Relaxed point defects in Cu2Ga2Te3S (C2)

Each is one defect in a periodic cell, named by the atoms that it adds and removes. Nearby atoms may have rearranged, and its site needn't be the most stable one. Unless it was free, the lattice is the bulk crystal's, which may come from another functional.

Sb in place of one Te atom (Cu24Ga24S12SbTe35, charge -1), relaxed in r2SCAN+rVV10:
96
Lattice="-1.319 8.7555 -10.4382 12.8847 -5.837 -0.0078 -7.7613 -5.837 -10.4344" pbc="T T T"
S 2.535 -1.608 -18.259
S -3.927 1.302 -18.255
Ga 0.709 -0.276 -17.704
Ga -5.752 2.657 -17.693
Te 5.057 -4.535 -16.873
Te -1.387 -1.612 -16.884
Cu 3.113 -2.919 -16.504
Cu -3.329 -0.003 -16.499
Te 1.236 -4.489 -15.653
Te 1.241 1.344 -15.671
Te -5.196 4.272 -15.666
Te -5.201 -1.574 -15.643
Cu -0.634 -2.914 -14.808
Cu -7.087 -0.01 -14.788
Cu 5.822 0.001 -14.803
Cu -0.622 2.921 -14.805
Te 3.865 -7.487 -14.445
Te -2.577 -4.532 -14.433
Te 3.88 -1.62 -14.439
Te -2.571 1.303 -14.435
Ga 1.809 -6.116 -13.644
Ga -4.666 -3.192 -13.61
Ga 1.801 -0.262 -13.648
Ga -4.655 2.661 -13.646
S 6.412 -4.52 -13.058
S -0.029 -1.599 -13.062
S -0.032 4.235 -13.051
S 6.403 1.306 -13.044
Ga -1.859 -6.1 -12.461
Ga 4.575 -3.195 -12.459
Ga -1.868 -0.279 -12.462
Ga 4.581 2.654 -12.464
Ga -1.857 5.585 -12.46
Ga 4.615 -8.942 -12.363
Te 2.475 -4.527 -11.666
Te 8.943 -1.614 -11.671
Te 2.494 1.302 -11.663
Te -3.956 -1.606 -11.648
Cu 0.564 -8.764 -11.299
Cu -5.879 -5.813 -11.288
Cu 6.994 -5.834 -11.297
Cu 0.547 -2.911 -11.304
Cu 7 -0.003 -11.289
Cu 0.556 2.921 -11.293
Sb 5.121 -7.294 -10.442
Te -1.319 -4.489 -10.439
Te 5.121 -1.574 -10.439
Te -1.32 1.349 -10.442
Te 5.123 4.267 -10.442
Te -1.316 7.2 -10.438
Cu 3.247 -5.831 -9.593
Cu -3.201 -2.921 -9.581
Cu 3.247 -0.001 -9.586
Cu -3.185 2.93 -9.58
Cu 9.69 2.938 -9.588
Cu 3.254 5.838 -9.586
Te 1.315 -7.452 -9.236
Te -5.149 -4.529 -9.2
Te 7.768 -4.531 -9.225
Te 1.302 -1.622 -9.221
Te 7.755 1.301 -9.224
Te 1.308 4.217 -9.22
Ga 5.629 -8.939 -8.517
Ga -0.769 -6.125 -8.42
Ga 5.672 -3.201 -8.426
Ga -0.774 -0.26 -8.418
Ga 5.674 2.652 -8.421
Ga -0.766 5.586 -8.414
S 3.832 -4.524 -7.83
S -2.604 -1.601 -7.832
S 10.289 -1.594 -7.839
S 3.841 1.31 -7.83
Ga 8.436 -6.109 -7.239
Ga 2.021 -3.178 -7.233
Ga 8.457 -0.261 -7.242
Ga 2.016 2.659 -7.236
Te 6.377 -7.478 -6.438
Te -0.065 -4.54 -6.447
Te 6.374 -1.623 -6.45
Te -0.068 1.304 -6.442
Cu 4.444 -5.849 -6.089
Cu -2.004 -2.919 -6.083
Cu 10.878 -2.918 -6.091
Cu 4.444 -0.001 -6.075
Te 9.007 -4.491 -5.229
Te 2.56 -1.559 -5.214
Cu 7.129 -2.92 -4.371
Cu 0.681 0.005 -4.366
Te 5.187 -4.545 -4.013
Te -1.258 -1.623 -4.006
Ga 9.553 -6.097 -3.19
Ga 3.123 -3.176 -3.195
S 7.724 -1.61 -2.616
S 1.265 1.314 -2.617
Te 10.269 -4.533 -1.243
Te 3.815 -1.609 -1.216

Sb in place of one Te atom (Cu24Ga24S12SbTe35, atomic moments summing to 0.7 μB), relaxed in r2SCAN+rVV10:
96
Lattice="-1.319 8.7555 -10.4382 12.8847 -5.837 -0.0078 -7.7613 -5.837 -10.4344" pbc="T T T"
S 2.53 -1.628 -18.257
S -3.906 1.309 -18.27
Ga 0.714 -0.288 -17.685
Ga -5.747 2.651 -17.695
Te 5.063 -4.547 -16.882
Te -1.386 -1.617 -16.884
Cu 3.128 -2.932 -16.505
Cu -3.326 -0.004 -16.511
Te 1.242 -4.49 -15.653
Te -5.202 -1.573 -15.651
Te 1.245 1.341 -15.667
Te -5.206 4.268 -15.67
Cu -0.631 -2.916 -14.807
Cu -7.086 -0.011 -14.794
Cu 5.817 -0.001 -14.793
Cu -0.622 2.912 -14.805
Te 3.868 -7.484 -14.45
Te -2.574 -4.537 -14.437
Te 3.87 -1.621 -14.443
Te -2.572 1.292 -14.442
Ga 1.8 -6.124 -13.651
Ga -4.64 2.669 -13.65
Ga -4.672 -3.206 -13.636
Ga 1.787 -0.269 -13.638
S 6.408 -4.504 -13.075
S -0.034 4.225 -13.051
S -0.051 -1.61 -13.046
S 6.413 1.311 -13.044
Ga -1.869 -6.107 -12.462
Ga 4.576 -3.175 -12.463
Ga -1.887 -0.269 -12.453
Ga 4.583 2.65 -12.466
Ga -1.857 5.574 -12.462
Ga 4.63 -8.967 -12.399
Te 2.49 -4.537 -11.672
Te 8.939 -1.617 -11.669
Te 2.494 1.3 -11.662
Te -3.994 -1.629 -11.648
Cu 0.564 -8.771 -11.3
Cu -5.886 -5.831 -11.287
Cu 6.985 -5.798 -11.309
Cu 0.548 -2.923 -11.295
Cu 7 -0.003 -11.29
Cu 0.557 2.917 -11.292
Sb 5.123 -7.312 -10.44
Te -1.324 -4.488 -10.441
Te 5.122 -1.567 -10.438
Te -1.322 1.345 -10.44
Te 5.126 4.265 -10.443
Te -1.317 7.184 -10.439
Cu 3.257 -5.801 -9.574
Cu -3.206 -2.927 -9.58
Cu 3.246 0 -9.586
Cu -3.192 2.917 -9.586
Cu 9.696 2.925 -9.596
Cu 3.258 5.833 -9.585
Te 1.351 -7.47 -9.239
Te -5.156 -4.532 -9.209
Te 7.749 -4.54 -9.214
Te 1.304 -1.625 -9.221
Te 7.758 1.299 -9.228
Te 1.311 4.214 -9.222
Ga 5.619 -8.97 -8.48
Ga -0.75 -6.106 -8.424
Ga 5.672 -3.175 -8.414
Ga -0.774 -0.264 -8.414
Ga 5.675 2.648 -8.423
Ga -0.772 5.567 -8.418
S 3.836 -4.508 -7.81
S -2.604 -1.609 -7.835
S 10.279 -1.61 -7.84
S 3.842 1.31 -7.832
Ga 8.442 -6.119 -7.23
Ga 2.007 -3.167 -7.222
Ga 8.459 -0.26 -7.244
Ga 2.016 2.654 -7.24
Te 6.375 -7.484 -6.433
Te -0.069 -4.543 -6.438
Te 6.378 -1.617 -6.438
Te -0.069 1.299 -6.441
Cu 4.449 -5.85 -6.082
Cu -2.013 -2.925 -6.082
Cu 10.878 -2.925 -6.09
Cu 4.442 -0.001 -6.077
Te 9.007 -4.493 -5.226
Te 2.566 -1.562 -5.209
Cu 7.131 -2.922 -4.366
Cu 0.677 -0.007 -4.373
Te 5.192 -4.547 -4.01
Te -1.257 -1.632 -4.009
Ga 9.564 -6.098 -3.194
Ga 3.121 -3.186 -3.194
S 7.72 -1.613 -2.61
S 1.271 1.293 -2.622
Te 10.28 -4.528 -1.237
Te 3.81 -1.619 -1.215

One interstitial H atom (Cu12Ga12HS6Te18, charge +1), loosely relaxed in r2SCAN+rVV10:
49
Lattice="-3.8806 8.7555 -5.2172 3.8806 8.7555 5.2172 5.1234 0 -10.4421" pbc="T T T"
Te 2.543 7.112 -11.712
Te 2.492 12.97 -11.691
Cu 0.89 9.004 -11.457
H 0.035 7.642 -10.835
Cu 3.245 5.841 -9.602
Cu 3.246 11.671 -9.623
Te 1.298 10.061 -9.205
Ga 5.7 2.696 -8.486
Ga 5.674 8.5 -8.451
Ga 5.666 14.328 -8.484
S 3.846 1.37 -7.926
S 3.857 7.149 -7.866
S 3.857 12.972 -7.866
Ga 1.971 14.229 -7.393
Ga 2.018 2.68 -7.262
Ga 2.032 8.464 -7.258
Te -0.069 7.146 -6.453
Te 6.37 10.057 -6.479
Te -0.087 12.95 -6.474
Cu 4.446 5.848 -6.109
Cu -2.017 8.762 -6.104
Cu 4.425 11.662 -6.106
Te 2.563 4.283 -5.25
Te 2.557 10.093 -5.253
Te 2.326 15.762 -5.173
Cu 0.688 5.854 -4.38
Cu 7.138 8.762 -4.421
Cu 0.688 11.67 -4.394
Te 5.194 7.153 -4.043
Te -1.253 10.057 -4.039
Te 5.189 12.967 -4.042
Ga 3.073 2.657 -3.248
Ga 3.11 8.497 -3.23
Ga 3.129 14.225 -3.103
S 1.264 1.331 -2.624
S 1.285 7.168 -2.636
S 1.256 12.953 -2.617
Ga -0.519 8.529 -2.056
Ga -0.567 2.668 -2.045
Ga -0.558 14.321 -2.035
Te 3.827 10.064 -1.264
Cu 1.881 5.852 -0.896
Cu 1.877 11.665 -0.859
Te -0.001 4.289 -0.047
Te 0 10.103 -0.019
Te -0.003 15.942 -0.039
Cu 4.514 8.815 0.843
Te 2.624 7.124 1.199
Te 2.631 12.982 1.193

One interstitial H atom (Cu12Ga12HS6Te18, charge -1), loosely relaxed in r2SCAN+rVV10:
49
Lattice="-3.8806 8.7555 -5.2172 3.8806 8.7555 5.2172 5.1234 0 -10.4421" pbc="T T T"
Te 2.538 7.133 -11.687
Te 2.544 13.016 -11.62
Cu 0.564 8.651 -11.216
Cu 3.257 5.837 -9.619
Cu 3.265 11.663 -9.583
Te 1.306 10.051 -9.209
Ga 5.666 8.479 -8.431
Ga 5.671 14.329 -8.426
Ga 5.286 2.82 -8.295
S 3.837 1.029 -7.832
H 3.841 3.708 -7.834
S 3.843 7.128 -7.835
S 3.844 12.995 -7.833
Ga 2.371 2.805 -7.361
Ga 2.02 8.479 -7.234
Ga 2.016 14.328 -7.241
Te 6.38 10.051 -6.457
Te -0.079 7.157 -6.432
Te -0.058 12.974 -6.44
Cu 4.43 5.84 -6.05
Cu 4.419 11.663 -6.082
Cu -1.978 8.835 -6.013
Te 2.534 4.296 -5.155
Te 2.538 10.103 -5.22
Te 2.518 15.918 -5.195
Cu 7.121 8.651 -4.451
Cu 0.625 11.647 -4.357
Cu 0.654 5.886 -4.33
Te 5.148 7.132 -3.98
Te 5.142 13.015 -4.043
Te -1.413 10.174 -3.924
Ga 3.098 2.658 -3.193
Ga 3.085 14.314 -3.181
Ga 3.133 8.562 -3.144
S 1.281 1.302 -2.612
S 1.282 7.224 -2.614
S 1.281 12.957 -2.613
Ga -0.571 8.564 -2.083
Ga -0.535 2.659 -2.03
Ga -0.522 14.314 -2.041
Te 3.963 10.17 -1.293
Cu 1.91 5.89 -0.897
Cu 1.926 11.647 -0.867
Te 0.033 4.295 -0.068
Te 0.02 10.099 -0.002
Te 0.045 15.919 -0.03
Cu 4.541 8.83 0.792
Te 2.641 7.155 1.211
Te 2.62 12.971 1.214

One interstitial H atom (Cu12Ga12HS6Te18, atomic moments summing to 0.6 μB), relaxed in r2SCAN+rVV10:
49
Lattice="-3.8806 8.7555 -5.2172 3.8806 8.7555 5.2172 5.1234 0 -10.4421" pbc="T T T"
Te 2.539 7.18 -11.713
Te 2.501 12.97 -11.689
Cu 0.81 8.99 -11.491
H 0.077 7.646 -11.043
Cu 3.198 5.88 -9.61
Cu 3.248 11.668 -9.609
Te 1.292 10.052 -9.237
Ga 5.705 2.736 -8.509
Ga 5.65 8.475 -8.448
Ga 5.673 14.348 -8.448
S 3.863 1.413 -7.953
S 3.862 12.984 -7.859
S 3.823 7.144 -7.839
Ga 2.028 2.692 -7.277
Ga 1.997 8.468 -7.271
Ga 1.997 14.263 -7.294
Te -0.09 7.134 -6.463
Te 6.372 10.058 -6.483
Te -0.069 12.926 -6.469
Cu 4.456 5.852 -6.09
Cu -2.016 8.773 -6.096
Cu 4.426 11.667 -6.104
Te 2.575 4.275 -5.251
Te 2.558 10.09 -5.26
Te 2.227 15.73 -5.09
Cu 0.708 5.849 -4.404
Cu 7.165 8.778 -4.426
Cu 0.675 11.643 -4.376
Te 5.257 7.138 -4.021
Te -1.27 10.044 -4.011
Te 5.158 12.986 -4.032
Ga 3.175 8.49 -3.257
Ga 3.088 2.647 -3.236
Ga 3.058 14.219 -3.123
S 1.39 7.139 -2.674
S 1.255 1.345 -2.607
S 1.24 12.89 -2.572
Ga -0.459 8.453 -2.071
Ga -0.571 2.686 -2.031
Ga -0.546 14.31 -2.048
Te 3.846 10.062 -1.273
Cu 1.908 5.841 -0.902
Cu 1.877 11.63 -0.811
Te -0.022 4.349 -0.062
Te -0.01 10.075 -0.019
Te 0.01 15.932 -0.043
Cu 4.472 8.852 0.87
Te 2.612 7.133 1.199
Te 2.634 12.994 1.204
